Relaxed structures: amorphous SiO2/HfO2 with an oxide layer of 75% Ba and 25% Nd

Each slab has the added oxide between SiO2 below and HfO2 above. Learned potentials melted, quenched and relaxed it. DFT then relaxed only its middle, for up to 12 steps.

A slab (Ba6Hf24Nd2O105Si24), relaxed in r2SCAN:
161
Lattice="10.5 0 0 0 10.5 0 0 0 30" pbc="T T F"
O 8.34 2.939 5.323
O 9.342 5.638 5.562
O 2.795 9.296 5.753
O 4.373 0.968 5.911
O 0.444 3.66 5.921
O 0.24 7.899 5.886
Si 9.357 4.074 6.009
O 2.63 5.498 6.027
O 7.881 7.636 6.283
O 5.598 9.187 6.333
Si 9.432 7.019 6.43
O 2.979 3.093 6.528
O 5.832 3.13 6.451
Si 4.148 9.952 6.458
O 5.072 6.774 6.62
Si 1.552 8.604 6.626
Si 7.42 2.819 6.731
Si 1.805 4.212 6.653
Si 4.413 2.364 6.759
Si 6.339 7.835 6.897
Si 3.541 6.37 7.075
O 8.438 3.956 7.407
O 2.469 7.542 7.49
O 0.802 9.751 7.489
O 7.462 1.465 7.664
O 9.897 6.681 7.97
O 1.189 4.68 8.109
O 3.784 10.035 8.051
O 4.423 2.023 8.347
O 3.766 5.393 8.35
O 6.7 7.83 8.475
Si 0.62 0.262 8.729
O 9.77 1.144 8.715
O 1.883 1.278 8.729
Si 3.447 0.871 8.912
Si 0.252 5.694 8.97
Si 8.202 1.289 9.119
O 7.639 10.228 9.474
Si 7.109 8.72 9.751
Si 4.314 4.997 9.871
O 1.192 6.638 9.924
O 9.586 5.259 10.016
O 7.936 2.456 10.174
O 4.961 3.552 10.262
O 0.411 10.106 10.258
O 5.314 6.163 10.418
O 3.928 0.943 10.462
O 8.166 7.681 10.464
O 5.817 8.778 10.735
O 3.009 5.068 10.849
Si 8.835 6.305 11.017
Si 2.257 6.491 11.128
O 3.348 7.689 11.128
Si 4.669 2.196 11.226
Si 4.974 7.507 11.357
Si 10.388 0.338 11.698
Si 7.737 1.923 11.712
O 8.652 0.584 11.776
O 6.131 1.669 11.797
O 0.519 1.79 11.811
O 7.881 5.347 11.916
O 9.807 6.998 12.129
O 3.827 2.695 12.47
O 1.69 6.235 12.634
O 8.138 2.964 12.889
O 5.415 7.298 12.862
O 10.468 9.874 12.987
Si 8.497 4.525 13.24
Nd 1.729 2.988 13.339
O 10.154 4.703 13.27
Si 0.202 6.308 13.314
Ba 7.863 8.566 13.344
Ba 5.223 4.748 13.438
O 7.766 5.113 14.498
O 1.462 1.326 14.665
O 0.063 6.99 14.701
Hf 10.328 0.036 15.015
O 2.995 4.125 15.09
O 8.408 9.913 15.235
O 5.575 3.73 15.723
O 9.84 1.558 16.233
Si 4.07 3.943 16.319
O 0.95 9.651 16.358
Ba 7.247 1.498 16.502
Ba 1.877 7.08 16.564
Nd 1.679 1.4 17.006
Ba 6.883 5.614 17.002
O 4.092 5.417 17.11
O 3.756 2.564 17.168
Ba 9.525 9.256 18.329
O 0.429 7.02 18.68
O 5.488 0.453 18.826
O 0.393 0.946 18.831
O 8.128 0.953 18.842
O 8.164 7.038 18.812
O 5.517 7.568 18.83
O 2.967 0.452 18.902
O 0.269 3.985 18.94
O 5.535 4 18.883
O 8.239 4.043 18.903
O 3.022 7.582 18.934
O 3.022 4.024 19.174
Hf 4.29 2.279 19.276
Hf 4.25 5.753 19.284
Hf 9.557 2.351 19.436
Hf 9.61 5.674 19.433
Hf 4.328 9.258 19.388
Hf 6.933 0.482 20.449
Hf 1.595 7.512 20.449
Hf 6.961 7.53 20.435
O 0.586 9.238 20.42
Hf 1.587 0.484 20.499
Hf 6.861 4.007 20.493
Hf 1.619 3.999 20.575
O 5.764 2.238 20.685
O 5.765 5.777 20.654
O 5.721 9.257 20.766
O 8.185 9.26 20.816
O 3.03 2.189 20.918
O 0.465 2.281 20.91
O 0.486 5.755 20.899
O 3.026 5.834 20.935
O 8.269 2.317 20.993
O 8.275 5.73 20.995
O 3.05 9.279 20.961
O 1.865 0.518 22.625
O 7.116 0.518 22.615
O 1.865 4.017 22.624
O 7.117 4.017 22.614
O 1.867 7.516 22.625
O 7.118 7.516 22.614
O 4.391 0.512 22.82
O 9.643 0.512 22.816
O 4.391 4.012 22.82
O 9.644 4.014 22.815
O 4.392 7.511 22.818
O 9.645 7.514 22.813
Hf 3.278 2.263 23.112
Hf 8.53 2.263 23.1
Hf 3.278 5.762 23.111
Hf 8.53 5.763 23.099
Hf 3.279 9.262 23.11
Hf 8.531 9.262 23.099
Hf 0.613 0.511 24.207
Hf 5.867 0.511 24.202
Hf 0.613 4.012 24.207
Hf 5.867 4.011 24.201
Hf 0.613 7.512 24.207
Hf 5.867 7.511 24.201
O 1.908 2.266 24.584
O 4.721 2.261 24.633
O 7.16 2.265 24.572
O 9.967 2.262 24.627
O 1.907 5.763 24.583
O 4.72 5.762 24.632
O 7.16 5.764 24.57
O 9.966 5.764 24.629
O 1.908 9.265 24.581
O 4.72 9.261 24.632
O 7.159 9.264 24.569
O 9.966 9.261 24.629

A slab (Ba6Hf24Nd2O105Si24), relaxed in r2SCAN:
161
Lattice="10.5 0 0 0 10.5 0 0 0 30" pbc="T T F"
O 6.88 1.986 5.469
O 9.453 3.037 5.458
O 0.9 5.006 5.562
O 8.8 5.603 5.683
O 7.811 8.13 5.704
O 8.746 0.333 5.842
O 3.539 5.602 5.86
Si 8.409 1.913 6.045
O 6.226 5.941 5.962
O 4.389 0.881 6.121
Si 9.922 4.499 6.079
O 1.839 7.519 6.073
O 4.967 3.49 6.168
Si 2.026 5.938 6.326
Si 7.684 6.596 6.305
Si 5.539 1.998 6.392
O 10.185 8.838 6.391
O 2.057 10.131 6.373
Si 4.941 5.082 6.478
Si 8.664 9.329 6.452
Si 1.22 8.806 6.815
Si 3.386 0.126 7.163
O 8.416 2.32 7.616
O 10.035 4.465 7.707
O 3.985 9.291 7.848
O 5.978 1.661 7.937
O 1.813 5.718 7.927
O 7.998 6.759 7.92
O 8.048 9.364 7.972
O 4.933 5.23 8.082
O 3.024 1.074 8.406
O 1.264 8.725 8.437
O 1.68 3.224 8.505
Si 0.859 4.606 8.621
O 5.887 7.891 8.631
Si 7.259 2.281 8.731
Si 7.469 8.053 8.772
Si 4.512 8.521 9.15
O 6.805 3.797 9.192
Si 2.799 2.366 9.278
O 4.192 3.139 9.432
Si 5.266 4.334 9.386
O 3.598 7.412 9.895
Si 0.721 9 9.916
O 10.3 10.265 10.036
O 7.715 1.575 10.064
O 0.488 4.994 10.156
O 10.486 7.607 10.35
O 7.771 8.152 10.337
O 4.872 9.682 10.274
O 2.312 1.931 10.749
O 5.179 4.951 10.891
O 1.971 9.117 10.974
Nd 8.376 10.252 11.064
Si 0.347 6.294 11.221
Si 2.859 7.801 11.308
Ba 8.796 3.624 11.596
O 1.894 6.592 11.813
Si 4.821 9.752 11.898
Si 2.937 1.792 12.227
O 9.703 5.921 12.246
O 4.028 8.347 12.334
O 4.044 0.597 12.405
O 6.382 3.146 12.449
Si 5.101 4.104 12.353
O 6.3 9.763 12.541
O 3.708 3.192 12.591
O 9.392 1.247 12.651
Ba 6.855 7.103 12.957
O 1.673 1.436 13.164
O 5.096 5.278 13.439
Si 0.113 1.546 13.67
Ba 6.662 1.395 14.23
O 10.497 3.071 14.226
O 10.439 0.461 14.885
O 8.049 3.438 15.274
Ba 3.581 5.214 15.41
O 4.821 7.568 15.469
O 7.539 7.893 15.478
O 5.207 2.96 15.906
Hf 9.902 3.767 16.034
O 0.525 5.44 16.157
Si 6.199 7.412 16.27
O 0.893 8.2 16.346
O 2.926 0.683 16.464
Hf 0.944 0.549 16.553
O 6.312 5.79 16.573
Hf 6.81 3.936 16.77
O 0.532 2.414 16.935
Si 0.779 6.781 17.094
Hf 4.393 1.746 17.34
Ba 3.501 8.697 17.343
Nd 8.704 8.618 17.448
O 6.285 0.941 17.518
O 6.237 8.235 17.696
O 8.646 3.845 17.784
O 2.084 6.486 18.022
O 10.038 6.848 18.133
O 0 10.261 18.053
O 3.549 3.191 18.305
O 6.156 3.551 18.617
O 4.276 0.249 18.918
O 4.392 6.854 18.968
O 8.161 10.052 19.2
O 7.968 7.385 19.334
Hf 6.337 0.209 19.412
Ba 1.116 3.465 19.437
Hf 7.907 3.47 19.816
Hf 6.091 7.127 19.825
Hf 9.94 0.101 20.023
O 9.192 2.007 19.964
Hf 2.661 6.755 20.028
Hf 4.608 3.646 20.109
Hf 9.669 6.807 20.199
O 1.229 1.019 20.349
O 2.799 8.746 20.307
O 8.86 5.015 20.388
O 3.3 4.981 20.534
O 0.898 5.776 20.538
Hf 3.105 0.22 20.601
O 6.354 1.89 20.553
O 6.129 5.191 20.634
O 0.046 8.71 20.551
O 5.969 8.97 20.598
O 3.53 2.102 20.715
O 4.719 0.046 22.273
O 9.968 0.044 22.27
O 4.718 3.544 22.274
O 9.967 3.539 22.266
O 4.718 7.044 22.273
O 9.966 7.043 22.266
O 1.999 0.043 22.464
O 7.248 0.049 22.468
O 1.998 3.546 22.461
O 7.247 3.546 22.467
O 1.997 7.044 22.466
O 7.247 7.047 22.473
Hf 0.883 1.793 22.747
Hf 0.885 5.292 22.748
Hf 0.885 8.794 22.749
Hf 6.133 1.797 22.757
Hf 6.135 5.296 22.758
Hf 6.136 8.798 22.756
Hf 3.471 0.043 23.856
Hf 8.722 0.046 23.856
Hf 3.469 3.544 23.857
Hf 8.723 3.544 23.854
Hf 3.471 7.043 23.858
Hf 8.725 7.044 23.857
O 4.768 1.794 24.233
O 10.02 1.795 24.226
O 4.769 5.295 24.232
O 10.021 5.292 24.223
O 4.769 8.793 24.229
O 10.021 8.789 24.225
O 2.326 1.796 24.273
O 7.577 1.797 24.281
O 2.326 5.293 24.278
O 7.579 5.295 24.284
O 2.326 8.795 24.279
O 7.579 8.8 24.283

A slab (Ba6Hf24Nd2O105Si24), relaxed in r2SCAN:
161
Lattice="10.5 0 0 0 10.5 0 0 0 30" pbc="T T F"
O 8.882 0.385 5.172
O 0.942 1.291 5.266
O 3.593 0.827 5.4
O 0.524 9.231 5.395
O 6.196 0.616 5.485
O 0.556 6.672 5.627
Si 10.387 0.167 5.753
O 2.601 3.229 5.908
Si 7.65 1.052 6.018
Si 2.325 1.642 6.009
O 7.774 2.646 5.965
O 9.667 4.363 6.124
O 2.803 8.039 6.131
Si 1.197 8.036 6.248
O 5.389 7.23 6.315
Si 4.857 0.524 6.383
O 7.023 5.058 6.388
Si 8.195 3.984 6.745
O 4.294 5.002 6.719
Si 0.125 5.529 6.693
Si 5.708 5.776 6.976
Si 4.173 8.086 6.992
Si 2.924 4.26 7.123
O 4.696 9.592 7.085
O 10.269 0.291 7.363
O 1.544 5.079 7.353
O 7.701 0.554 7.57
O 2.305 1.253 7.612
O 4.858 1.587 7.641
O 9.619 6.216 7.787
O 0.794 8.129 7.845
O 8.339 3.732 8.341
O 8.791 8.791 8.267
Si 8.999 10.402 8.273
Si 3.509 1.893 8.518
O 3.242 3.494 8.528
O 3.883 7.493 8.486
Si 9.894 7.629 8.524
O 5.988 5.991 8.564
Si 4.979 6.818 9.537
O 9.391 0.518 9.709
Si 7.921 3.969 9.923
O 3.554 1.276 9.997
O 10.08 7.39 10.107
O 9.034 5.026 10.369
O 5.811 7.893 10.399
O 6.425 4.34 10.487
O 4.278 5.767 10.578
O 8.082 9.211 10.703
O 8.216 2.671 10.834
O 5.989 1.235 11.015
Si 9.347 6.373 11.159
Si 9.196 10.274 11.153
Si 4.441 1.595 11.321
Si 5.123 4.632 11.449
Si 7.021 8.278 11.457
O 4.282 3.203 11.614
O 7.944 6.922 11.744
O 0.083 9.971 11.839
Si 7.257 1.835 11.86
O 0.038 6.09 12.208
O 8.412 0.736 12.27
O 3.796 0.734 12.525
Ba 1.859 8.322 12.5
O 6.528 8.948 12.777
O 5.31 5.122 12.963
Ba 0.286 1.988 13.096
O 6.708 2.473 13.204
Si 0.13 5.732 13.833
Si 3.655 0.107 14.074
O 1.014 4.373 14.069
O 1.982 0.046 14.2
O 3.993 9.064 14.239
O 9.105 5.524 14.322
O 0.912 7.003 14.432
Ba 6.038 7.381 14.515
Nd 5.017 3.443 14.627
Ba 7.809 0.742 15.099
O 4.265 1.232 15.07
O 10.17 10.191 15.33
O 9.612 2.944 15.364
Si 1.134 0.179 15.662
O 1.415 1.768 15.843
O 3.104 4.084 15.973
Hf 8.469 4.526 16.026
O 6.773 3.202 16.079
Hf 0.961 3.703 16.076
O 6.475 9.389 16.224
O 7.593 6.379 16.293
Ba 10.202 7.702 16.594
O 10.208 4.99 16.892
O 1.875 10.044 16.96
Ba 3.708 8.307 17.177
O 4.985 6.026 17.299
Nd 3.356 1.567 17.482
O 8.013 1.102 17.94
Hf 3.452 4.875 17.88
O 2.092 6.433 17.994
O 5.442 0.88 18.095
O 1.841 3.316 18.065
O 7.721 4.557 18.135
Hf 6.775 6.624 18.12
O 8.167 8.229 18.104
Hf 6.727 9.809 18.103
Hf 6.597 2.657 18.164
O 4.746 3.351 18.177
O 5.662 8.237 18.715
O 10.089 9.941 19.104
O 9.856 2.969 19.23
O 9.988 6.555 19.166
O 2.829 1.14 19.747
Hf 9.026 1.168 19.787
Hf 9.075 4.792 19.753
O 3.051 4.835 19.918
Hf 1.502 6.543 19.949
Hf 9.094 8.283 19.913
O 2.873 8.374 19.864
Hf 1.33 2.977 20.031
O 7.33 2.745 20.062
O 7.531 6.413 20.076
Hf 1.46 9.979 20.081
O 7.621 9.972 20.136
O 0.525 4.772 20.537
O 0.44 1.218 20.634
O 0.498 8.238 20.702
O 4.902 2.979 21.288
O 4.942 6.487 21.25
O 4.927 10 21.259
O 8.393 4.644 21.689
Hf 3.955 1.236 21.801
O 8.384 1.238 21.763
O 2.451 2.962 21.818
Hf 3.964 4.744 21.814
O 2.481 6.508 21.84
Hf 3.949 8.234 21.755
O 8.325 8.184 21.787
O 2.46 10.022 21.866
Hf 6.861 2.977 22.111
Hf 6.86 6.48 22.11
Hf 6.861 9.978 22.114
O 5.971 1.228 22.736
O 5.972 4.728 22.729
O 5.97 8.228 22.737
O 10.446 2.968 22.767
O 10.445 6.473 22.77
O 10.445 9.972 22.779
Hf 9.383 1.226 23.483
Hf 9.384 4.726 23.47
Hf 9.383 8.226 23.479
O 3.023 1.224 23.656
Hf 1.696 2.973 23.703
O 3.025 4.728 23.655
Hf 1.697 6.474 23.705
O 3.027 8.226 23.667
Hf 1.698 9.972 23.709
O 8.169 2.976 23.83
O 8.167 6.47 23.826
O 8.166 9.972 23.836
O 0.658 4.721 24.543
O 0.657 1.226 24.552
O 0.656 8.22 24.55

A slab (Ba6Hf24Nd2O105Si24), relaxed in r2SCAN:
161
Lattice="10.5 0 0 0 10.5 0 0 0 30" pbc="T T F"
O 8.595 2.858 5.365
O 0.786 3.398 5.541
O 10.207 0.818 5.629
O 5.875 2.416 5.686
O 2.65 5.409 5.704
O 3.262 2.797 5.84
O 3.583 8.041 5.913
O 1.741 9.798 5.905
Si 10.053 2.413 5.967
O 4.184 0.282 6.125
Si 2.167 3.931 6.245
Si 7.246 3.088 6.266
O 9.866 8.601 6.323
Si 4.482 1.883 6.37
Si 0.245 10.005 6.439
O 7.181 4.684 6.549
O 5.073 6.066 6.477
Si 3.532 6.531 6.517
O 7.477 7.368 6.515
Si 3.209 9.513 6.501
Si 6.567 6.095 7.052
Si 8.673 8.107 7.348
O 10.048 2.59 7.577
O 7.49 2.323 7.675
O 2.063 4.099 7.879
O 4.572 2.184 7.96
O 2.935 6.519 8.038
O 0.291 10.341 8.03
O 3.147 9.309 8.103
O 8.343 9.506 8.142
Si 8.811 2.454 8.597
O 8.938 7.068 8.617
O 6.499 6.269 8.673
Si 2.335 5.307 8.95
Si 9.527 10.202 9.039
O 8.595 4.074 9.244
Si 8.04 5.816 9.296
Si 4.212 2.953 9.387
Si 4.08 9.242 9.422
O 3.679 4.498 9.54
O 5.543 9.686 9.529
O 9.045 1.22 9.555
O 1.239 5.786 9.989
O 3.079 2.031 10.13
O 3.779 7.864 10.309
O 5.525 2.927 10.382
O 9.677 9.468 10.479
O 2.994 10.04 10.681
O 7.932 5.923 10.85
Si 3.109 1.05 11.402
Si 1.446 6.29 11.539
Si 3.014 8.562 11.59
Ba 6.327 7.74 11.736
O 1.528 7.923 11.71
Nd 8.59 3.855 11.815
Si 5.344 2.704 12.004
O 2.942 5.852 11.956
Si 9.152 9.448 12.097
O 4.574 1.217 12.157
O 0.165 5.714 12.298
O 7.641 9.906 12.335
O 1.931 1.143 12.432
O 10.12 2.411 12.417
O 4.242 3.707 12.612
O 9.171 7.859 12.577
O 6.737 2.77 12.764
O 3.861 8.838 12.872
O 10.281 10.269 12.949
Si 0.444 1.264 13.158
Si 3.631 5.078 13.232
Si 9.626 6.49 13.384
O 8.474 5.349 13.505
O 4.906 5.943 13.762
O 2.397 4.863 14.197
Nd 5.536 10.328 14.175
O 6.12 8.163 14.547
O 0.673 1.58 14.714
O 10.332 6.825 14.755
Si 5.484 6.775 15.141
Ba 1.951 8.391 15.216
O 3.659 10.345 15.305
Ba 7.399 3.637 15.385
Hf 1.559 4.007 15.824
O 6.614 5.932 15.891
O 5.715 1.433 15.988
O 4.15 6.994 16.044
O 3.089 2.944 16.186
O 8.353 1.205 16.375
Ba 8.625 7.854 16.541
O 0.134 9.622 16.486
Hf 10.346 1.104 16.615
Hf 3.649 1.173 16.75
O 10.482 3.22 16.766
O 1.831 5.426 17.091
O 1.918 0.641 17.544
Hf 6.803 0.893 17.66
O 6.81 9.447 17.757
Hf 3.484 6.312 17.86
O 2.32 8.07 18.345
O 4.514 4.705 18.4
O 4.769 0.939 18.475
O 10.06 0.675 18.607
O 10.116 8.064 18.582
Hf 0.959 9.58 18.67
O 4.717 7.638 18.917
O 7.593 1.806 19.229
Ba 0.66 4.232 19.397
O 7.634 7.031 19.456
Hf 6.399 8.576 19.512
O 2.713 2.718 19.986
O 2.752 6.031 19.954
O 2.502 9.95 20.11
Hf 9.053 0.835 20.327
Hf 3.783 1.119 20.295
Hf 4.028 4.411 20.31
Ba 7.539 4.42 20.34
Hf 9.28 7.831 20.343
Hf 3.357 8.097 20.305
O 7.858 9.571 20.418
O 10.414 9.601 20.73
O 10.01 2.497 20.846
O 5.143 2.636 20.839
O 10.123 6.11 20.831
O 4.969 9.453 20.78
O 5.308 5.835 20.913
O 3.774 0.817 22.472
O 9.024 0.823 22.466
O 3.77 4.321 22.47
O 9.019 4.323 22.467
O 3.773 7.821 22.473
O 9.022 7.815 22.47
O 1.05 0.816 22.668
O 6.301 0.817 22.659
O 1.048 4.317 22.672
O 6.297 4.317 22.66
O 1.05 7.811 22.671
O 6.299 7.818 22.661
Hf 5.183 6.067 22.95
Hf 5.184 2.567 22.951
Hf 10.435 2.567 22.954
Hf 10.433 6.064 22.96
Hf 5.183 9.568 22.954
Hf 10.437 9.564 22.953
Hf 7.771 0.817 24.049
Hf 2.521 0.815 24.058
Hf 2.522 4.315 24.058
Hf 7.768 4.316 24.051
Hf 2.521 7.814 24.06
Hf 7.768 7.816 24.052
O 3.814 2.566 24.424
O 9.062 2.569 24.422
O 3.817 6.067 24.426
O 9.062 6.066 24.431
O 3.814 9.569 24.429
O 9.062 9.57 24.42
O 1.372 2.565 24.484
O 6.62 2.567 24.477
O 1.374 6.064 24.49
O 6.621 6.067 24.475
O 1.372 9.563 24.483
O 6.622 9.568 24.478

A slab (Ba6Hf24Nd2O105Si24), relaxed in r2SCAN:
161
Lattice="10.5 0 0 0 10.5 0 0 0 30" pbc="T T F"
O 2.804 2.815 5.492
O 8.186 3.61 5.474
O 5.684 2.677 5.64
O 4.209 0.537 5.703
O 9.304 6.249 5.73
O 0.268 4.088 5.814
O 7.726 0.898 5.858
O 0.856 7.983 5.915
Si 4.201 2.12 6.065
Si 7.235 2.443 6.148
Si 9.264 4.665 6.147
O 6.186 9.282 6.136
O 3.549 8.567 6.223
O 8.827 8.846 6.157
Si 1.425 3.113 6.384
Si 9.853 7.605 6.466
Si 4.667 9.713 6.524
Si 7.643 9.903 6.549
O 0.707 1.694 6.778
Si 2.077 8.446 6.899
O 1.689 9.894 7.503
O 4.124 2.274 7.671
O 8.797 4.752 7.702
O 7.365 2.613 7.771
O 1.978 3.761 7.769
Si 0.971 0.713 8.061
O 2.145 7.383 8.131
O 10.065 7.369 8.093
O 4.688 10.034 8.113
O 7.71 10.076 8.16
Si 2.926 2.761 8.638
Si 7.881 3.848 8.688
O 10.11 0.345 8.824
O 1.993 1.491 9.068
Si 0.854 7.152 9.096
O 6.678 4.682 9.404
Si 8.751 10.183 9.384
O 0.728 5.571 9.512
O 9.162 3.551 9.721
Si 4.9 9.787 9.667
O 5.773 8.409 9.849
O 3.399 3.441 10.02
O 8.548 8.678 10.019
O 5.722 0.517 10.341
O 0.773 8.099 10.405
Si 10.3 4.555 10.453
O 3.51 9.76 10.507
O 8.292 0.627 10.635
Si 7.168 8.176 10.704
Si 6.619 5.138 10.979
O 0.958 3.512 11.149
O 7.2 6.643 11.102
Si 6.898 0.339 11.438
Si 2.523 3.175 11.376
O 9.633 5.395 11.582
O 7.252 3.848 11.69
O 5.169 5.323 11.745
O 2.763 1.641 11.806
Si 2.948 0.043 11.856
O 6.879 9.256 11.943
Si 0.994 8.432 11.998
O 1.403 10.031 12.024
O 6.745 1.353 12.636
O 3.126 4.025 12.628
O 2.169 7.52 12.6
Si 7.065 2.921 12.991
O 10.159 8.48 12.955
Si 4.587 4.568 13.108
Nd 4.403 7.847 13.117
O 3.859 10.106 13.091
O 5.631 3.432 13.646
Ba 0.253 5.552 13.75
Ba 10.166 1.03 13.866
O 8.347 2.933 13.897
O 8.168 7.034 13.987
O 4.486 5.699 14.227
Si 9.148 8.242 14.289
O 8.416 9.645 14.698
O 4.068 8.056 15.242
O 2.187 5.003 15.595
O 10.079 7.813 15.584
Ba 3.638 0.137 15.856
O 9.805 4.604 15.935
O 9.255 1.145 16.157
Hf 3.568 6.332 16.152
O 1.425 2.195 16.268
Ba 7.688 3.05 16.355
Ba 7.896 6.341 16.409
O 1.179 9.924 16.473
O 6.229 0.764 16.678
Hf 7.883 10.211 16.663
Hf 0.913 4.064 16.87
O 2.255 7.26 17.242
O 6.889 8.522 17.155
Hf 0.358 0.988 17.48
Hf 0.555 8.252 17.468
O 4.843 6.108 17.743
O 5.098 3.008 17.905
O 9.527 9.745 18.079
O 9.732 6.841 18.225
O 10.178 2.824 18.294
O 4.391 9.923 18.294
O 1.818 4.828 18.461
O 7.865 1.183 18.591
O 7.816 4.594 18.614
Hf 5.756 1.28 18.815
Hf 5.712 8.276 18.78
O 1.772 0.699 18.936
Hf 5.722 4.548 19.035
O 1.609 8.551 19.356
O 6.766 6.715 19.515
Nd 2.663 6.502 19.7
O 6.7 9.732 19.67
Hf 8.619 2.942 19.79
Hf 8.71 6.345 19.845
Hf 3.05 9.948 19.853
O 6.586 2.84 19.95
Ba 2.002 2.914 19.987
Hf 8.643 10.032 19.961
O 4.267 8.204 20.306
O 4.338 1.082 20.353
O 4.359 4.797 20.406
O 9.62 1.221 20.501
O 9.641 4.642 20.488
O 9.351 8.211 20.48
O 3.1 2.946 22.104
O 8.351 2.954 22.107
O 3.105 6.452 22.103
O 8.353 6.45 22.108
O 3.103 9.957 22.107
O 8.354 9.95 22.108
O 5.629 2.949 22.301
O 0.378 2.951 22.303
O 0.381 6.45 22.297
O 5.631 6.452 22.304
O 0.38 9.95 22.305
O 5.633 9.951 22.298
Hf 4.514 1.199 22.591
Hf 9.767 1.2 22.591
Hf 4.518 4.7 22.587
Hf 9.765 4.701 22.591
Hf 4.519 8.202 22.589
Hf 9.767 8.2 22.592
Hf 1.852 2.949 23.69
Hf 7.099 2.949 23.691
Hf 1.853 6.449 23.686
Hf 7.103 6.45 23.694
Hf 1.853 9.95 23.693
Hf 7.102 9.95 23.691
O 0.704 1.201 24.119
O 3.146 1.202 24.067
O 5.953 1.2 24.117
O 8.394 1.203 24.062
O 0.706 4.703 24.116
O 3.147 4.699 24.057
O 5.955 4.7 24.116
O 8.396 4.702 24.066
O 0.706 8.197 24.117
O 3.147 8.202 24.059
O 5.956 8.204 24.119
O 8.397 8.2 24.064

A slab (Ba6Hf24Nd2O105Si24), relaxed in r2SCAN:
161
Lattice="10.5 0 0 0 10.5 0 0 0 30" pbc="T T F"
O 7.322 1.73 5.387
O 6.641 9.567 5.467
O 9.236 10.458 5.496
O 0.609 8.67 5.612
O 7.77 4.581 5.705
O 7.495 7.1 5.653
Si 7.697 0.242 5.939
O 1.306 0.767 5.855
O 10.034 6.24 5.918
O 2.22 6.694 6.112
O 4.83 7.526 6.054
Si 6.352 8.117 6.199
Si 0.179 10.134 6.15
O 3.028 2.708 6.326
Si 7.357 3.101 6.293
Si 8.454 5.959 6.295
O 4.219 4.967 6.415
Si 0.727 7.261 6.413
Si 3.73 6.478 6.679
O 5.844 3.1 6.911
Si 1.938 1.7 7.027
Si 4.263 3.494 7.082
O 8.655 2.882 7.222
O 7.672 0.173 7.573
O 0.671 2.4 7.828
O 6.643 8.289 7.782
O 0.143 10.117 7.78
O 8.443 6.073 7.928
O 0.541 7.594 8.013
O 2.887 0.908 8.114
O 3.634 6.554 8.277
Si 9.725 2.888 8.409
Si 7.491 9.409 8.582
O 3.903 3.24 8.674
Si 0.024 8.908 8.861
O 10.012 4.357 9.044
O 8.901 8.779 9.075
Si 3.431 1.83 9.4
Si 9.151 5.693 9.362
O 9.09 1.901 9.547
Si 4.062 6.517 9.781
O 6.686 9.781 9.883
O 4.764 1.08 9.991
O 5.429 5.689 9.984
O 10.168 6.591 10.32
O 4.294 8.052 10.294
O 0.68 9.334 10.27
O 7.922 5.52 10.378
O 2.443 2.099 10.61
O 2.952 5.84 10.74
Si 5.885 0.307 10.79
Si 8.626 1.675 11.07
Si 6.556 5.86 11.129
O 7.031 1.34 11.358
O 9.377 0.362 11.652
O 8.976 3.047 11.84
O 6.381 7.379 11.756
Si 4.968 8.2 11.761
Si 0.101 9.768 11.758
Si 10.321 6.805 11.938
O 5.295 9.804 11.987
O 6.398 4.85 12.335
Si 2.822 6.095 12.334
O 9.902 8.349 12.321
O 1.35 6.796 12.519
O 9.527 5.593 12.701
O 3.882 7.382 12.747
O 1.205 10.399 12.723
Nd 2.024 2.42 12.806
Si 9.309 4.01 13.122
O 2.922 4.767 13.199
O 5.563 2.807 13.711
O 0.111 3.372 13.809
Si 6.37 4.167 13.81
O 8.03 3.883 14.144
Ba 6.709 0.709 14.237
Ba 2.067 8.755 14.658
O 4.47 10.228 14.697
O 2.583 2.009 14.948
O 5.884 5.182 14.962
Ba 3.62 4.417 15.783
Hf 3.83 0.934 16.028
O 5.396 2.093 16.322
Ba 10.229 2.341 16.297
O 0.305 10.271 16.365
O 1.937 6.436 16.523
O 7.833 0.788 16.993
Ba 7.245 5.917 16.977
O 9.481 7.25 17.028
O 3.143 9.719 17.028
O 2.534 1.849 17.67
Hf 6.7 2.232 17.828
O 8.343 3.581 17.759
Hf 0.613 6.575 17.849
Hf 1.514 10.414 17.888
Nd 8.902 9.477 18.061
O 5.629 4.013 18.371
O 6.311 7.693 18.691
O 0.792 8.589 18.664
O 10.321 0.871 18.794
O 0.198 4.632 18.823
O 5.234 1.086 18.891
Ba 3.833 8.267 19.296
Hf 3.455 2.192 19.464
Hf 8.783 3.906 19.7
O 3.374 4.32 19.694
O 2.363 0.335 19.828
O 1.767 6.591 19.792
O 8.975 7.652 19.773
O 7.413 2.395 19.905
O 7.458 5.357 20.091
O 7.515 9.729 20.113
Hf 5.485 4.484 20.298
Hf 7.042 7.609 20.435
Hf 1.408 4.638 20.515
Hf 6.269 0.658 20.609
Hf 0.615 1.078 20.61
Hf 0.256 7.821 20.593
O 1.933 2.649 20.694
O 4.918 2.589 21.021
O 9.994 2.842 20.991
O 5.135 6.346 20.962
O 4.983 9.714 21.081
O 10.352 9.735 21.109
O 10.271 5.917 21.154
O 0.975 0.925 22.698
O 6.224 0.925 22.688
O 0.974 4.423 22.695
O 6.222 4.428 22.688
O 0.975 7.928 22.694
O 6.223 7.924 22.686
O 3.696 0.928 22.881
O 8.949 0.926 22.888
O 3.693 4.426 22.88
O 8.947 4.427 22.888
O 3.697 7.926 22.888
O 8.946 7.929 22.883
Hf 4.813 2.678 23.167
Hf 10.064 2.677 23.18
Hf 4.81 6.175 23.17
Hf 10.06 6.179 23.173
Hf 4.813 9.678 23.168
Hf 10.065 9.676 23.179
Hf 2.231 0.925 24.279
Hf 7.476 0.924 24.274
Hf 2.226 4.424 24.278
Hf 7.474 4.426 24.274
Hf 2.226 7.926 24.279
Hf 7.473 7.925 24.273
O 6.18 2.679 24.641
O 0.929 6.18 24.646
O 6.176 6.176 24.645
O 6.181 9.677 24.642
O 0.932 2.677 24.656
O 3.376 2.676 24.697
O 8.621 2.676 24.701
O 3.371 6.172 24.698
O 8.619 6.178 24.697
O 0.934 9.675 24.654
O 3.377 9.679 24.697
O 8.623 9.674 24.701
